Relaxed structures: P-3m1 Sc2C(01-11) on R-3m CuInO2(01-12)

2 cells of Sc2C(01-11) on 2 of CuInO2(01-12), with [2-1-10] along [2-1-10]; the film is strained by −0.7% and −3.9% in the plane and +1.9% along its normal. The learned potential PET-MAD placed the film on the substrate, for up to three pairs of terminations. DFT then relaxed up to 6 Å on each side of the interface, with the rest of the substrate held and the rest of the film rigid, and the same atoms of each slab alone.

The interface (10 C, 18 Cu, 18 In, 36 O and 20 Sc atoms), relaxed in r2SCAN+rVV10:
102
Lattice="3.2993 0 0 0 12.1829 0 0 0 48" pbc="T T F"
O 0 0.641 6.638
O 0 6.732 6.638
In 1.65 1.771 7.239
Cu 0.001 5.005 7.235
In 1.65 7.862 7.239
Cu 0.001 11.096 7.235
O 0.001 3.211 7.662
O 0.001 9.302 7.662
O 1.65 1.597 9.387
O 1.65 7.688 9.387
In 0 2.924 9.85
In 0 9.015 9.85
Cu 1.652 5.954 9.95
Cu 1.652 12.046 9.95
O 1.65 4.205 10.445
O 1.65 10.296 10.445
O 0 2.47 11.997
O 0 8.562 11.997
Cu 0 0.731 12.57
In 1.65 3.776 12.57
Cu 0 6.822 12.57
In 1.65 9.868 12.57
O 0 5.083 13.143
O 0 11.174 13.143
O 1.65 3.364 14.711
O 1.65 9.455 14.711
Cu 1.65 1.624 15.284
In 0 4.67 15.284
Cu 1.65 7.715 15.284
In 0 10.761 15.284
O 1.65 5.976 15.857
O 1.65 12.068 15.857
O 0 4.257 17.425
O 0 10.348 17.425
Cu 0 2.518 17.998
In 1.65 5.563 17.998
Cu 0 8.609 17.998
In 1.65 11.655 17.998
O 0 0.778 18.571
O 0 6.87 18.571
O 1.65 5.151 20.139
O 1.65 11.242 20.139
In 0 0.365 20.712
Cu 1.65 3.411 20.712
In 0 6.457 20.712
Cu 1.65 9.502 20.712
O 1.65 1.672 21.285
O 1.65 7.763 21.285
O 0 6.044 22.853
O 0 12.135 22.853
In 1.65 1.259 23.426
Cu 0 4.304 23.426
In 1.65 7.35 23.426
Cu 0 10.396 23.426
O 0 2.565 23.998
O 0 8.656 23.998
O 1.722 0.839 25.553
O 1.58 6.93 25.554
Cu 1.652 5.175 25.996
Cu 1.651 11.267 25.996
In 0.099 2.142 26.159
In 3.204 8.233 26.159
O 1.76 3.453 26.588
O 1.543 9.544 26.587
O 3.205 1.728 28.259
Cu 0.678 5.997 28.335
O 0.099 7.817 28.259
Cu 2.631 12.089 28.336
In 2.334 4.062 28.661
In 0.975 10.154 28.661
Sc 0.739 1.711 30.12
Sc 2.57 7.803 30.121
C 2.372 3.114 30.758
C 0.938 9.205 30.758
Sc 0.796 4.832 31.154
Sc 2.514 10.923 31.153
O 0.822 0.18 31.531
O 2.487 6.271 31.53
Sc 2.442 2.841 32.915
Sc 0.867 8.933 32.915
C 0.808 4.306 33.322
C 2.501 10.397 33.322
Sc 2.466 5.831 33.64
Sc 0.843 11.921 33.64
Sc 0.83 3.957 35.576
Sc 2.479 10.048 35.576
C 2.481 5.473 35.91
C 0.831 11.565 35.91
Sc 2.478 0.901 36.25
Sc 0.829 6.992 36.25
Sc 2.481 5.138 38.164
Sc 0.831 11.229 38.164
C 2.481 0.56 38.496
C 0.832 6.651 38.496
Sc 0.832 2.091 38.788
Sc 2.481 8.182 38.788
Sc 2.48 0.344 40.732
Sc 0.83 6.435 40.732
C 0.829 1.886 41.014
C 2.479 7.977 41.014
Sc 2.474 3.247 41.385
Sc 0.824 9.338 41.385

The strained slab of P-3m1 Sc2C(01-11) alone (10 C and 20 Sc atoms), relaxed in r2SCAN+rVV10:
30
Lattice="3.2993 0 0 0 12.1829 0 0 0 24" pbc="T T F"
Sc 0.83 1.764 6.472
Sc 2.48 7.855 6.472
C 2.479 3.128 6.858
C 0.83 9.22 6.858
Sc 0.83 4.683 7.139
Sc 2.48 10.775 7.139
Sc 2.479 2.905 9.077
Sc 0.83 8.997 9.077
C 0.83 4.414 9.381
C 2.48 10.505 9.381
Sc 2.479 5.918 9.751
Sc 0.83 12.009 9.751
Sc 0.83 4.079 11.669
Sc 2.479 10.17 11.669
C 2.481 5.595 12.002
C 0.831 11.687 12.002
Sc 2.478 1.022 12.342
Sc 0.828 7.114 12.342
Sc 2.481 5.26 14.257
Sc 0.831 11.351 14.257
C 2.481 0.681 14.589
C 0.831 6.773 14.589
Sc 0.831 2.213 14.881
Sc 2.481 8.304 14.881
Sc 2.48 0.466 16.825
Sc 0.83 6.557 16.825
C 0.829 2.007 17.107
C 2.478 8.099 17.107
Sc 2.473 3.368 17.478
Sc 0.824 9.46 17.478
